Relaxed point defects in NbVO5 (Pnma)

Each is one defect in a periodic cell, named by the atoms that it adds and removes. Nearby atoms may have rearranged, and its site needn't be the most stable one. Unless it was free, the lattice is the bulk crystal's, which may come from another functional.

N in place of one O atom (NNb16O79V16, charge -1), loosely relaxed in r2SCAN:
112
Lattice="0 11.1131 6.98 0 11.1131 -6.98 -11.9031 0 6.98" pbc="T T T"
O -0.935 12.546 -4.682
O -3.529 12.563 -3.62
V -1.839 12.399 -3.237
O -1.572 10.876 -2.547
O -1.615 16.412 -2.531
O -1.36 8.079 -2.198
O -1.382 13.635 -2.161
O -7.342 11.344 -1.279
O -5.007 15.305 -1.258
O -5.032 9.766 -1.236
Nb -0.673 4.094 -1.074
Nb -0.687 9.653 -1.077
Nb -0.699 15.249 -1.092
O -0.132 5.772 -0.237
O -2.442 9.66 -0.164
O -0.146 11.3 -0.186
V -7.799 12.614 -0.224
O -0.151 16.842 -0.155
O -2.432 4.128 -0.148
O -2.443 15.222 -0.131
V -4.113 4.275 0.217
V -4.12 9.837 0.219
O -9.462 12.475 0.165
V -4.123 15.391 0.214
O -4.409 5.784 0.929
O -4.356 11.337 0.971
O -4.39 16.892 0.953
Nb -11.248 12.411 1.069
O -6.887 12.495 1.232
O -4.616 14.125 1.247
O -4.58 3.016 1.272
O -6.918 6.997 1.251
O -4.605 8.571 1.251
O -4.615 19.682 1.261
O -0.932 6.895 2.232
O -10.546 10.883 2.241
O -0.942 12.512 2.26
O -0.926 18.055 2.267
Nb -5.238 1.444 2.398
Nb -5.261 7.004 2.399
Nb -5.27 12.57 2.399
Nb -5.263 18.127 2.404
O -10.302 8.109 2.53
O -10.261 13.686 2.598
O -5.846 5.387 3.301
O -3.541 7 3.313
V -10.061 9.618 3.266
O -5.817 10.946 3.32
O -3.528 12.611 3.336
V -10.057 15.189 3.272
O -5.808 16.498 3.326
O -3.521 18.139 3.324
O -8.39 4.238 3.643
O -8.381 9.799 3.639
O -6.08 2.606 3.654
V -1.849 6.815 3.702
O -6.079 8.168 3.662
V -1.855 12.397 3.711
O -6.098 13.722 3.653
O -8.375 15.403 3.661
V -1.843 17.946 3.72
O -6.08 19.278 3.668
O -1.645 10.85 4.377
O -1.614 16.433 4.426
Nb -6.654 4.219 4.566
Nb -6.642 9.783 4.575
Nb -6.648 15.35 4.578
Nb -6.668 20.908 4.57
O -10.989 4.15 4.699
O -1.384 8.045 4.72
O -10.963 9.693 4.728
O -10.989 15.294 4.726
O -1.36 13.618 4.798
O -7.301 5.788 5.718
O -5.02 9.755 5.74
O -7.319 11.344 5.714
O -5.005 15.26 5.736
O -7.279 16.896 5.749
Nb -0.689 9.769 5.882
O -7.52 3.006 6.025
O -7.522 8.555 6.02
O -7.542 14.109 6.011
O -7.544 19.667 6.006
V -7.791 7.05 6.754
O -2.459 9.617 6.812
N -0.175 11.345 6.769
V -7.793 12.607 6.754
V -7.799 18.169 6.761
O -9.471 6.887 7.108
O -9.473 12.438 7.134
O -9.479 17.99 7.114
O -11.786 19.615 7.13
O -11.755 3.028 7.199
O -11.774 8.527 7.171
V -4.114 9.827 7.201
O -11.773 14.074 7.155
O -4.346 11.341 7.944
Nb -11.232 18.057 8.046
Nb -11.222 6.861 8.061
Nb -11.225 12.46 8.052
O -6.902 6.956 8.226
O -6.876 12.523 8.205
O -10.548 5.303 9.153
O -10.563 10.869 9.175
O -10.537 16.43 9.181
O -10.306 8.102 9.484
O -10.316 13.667 9.499
V -10.073 9.613 10.213
V -10.072 15.182 10.221
O -5.832 10.941 10.286
O -8.387 9.795 10.597
O -10.977 9.688 11.665
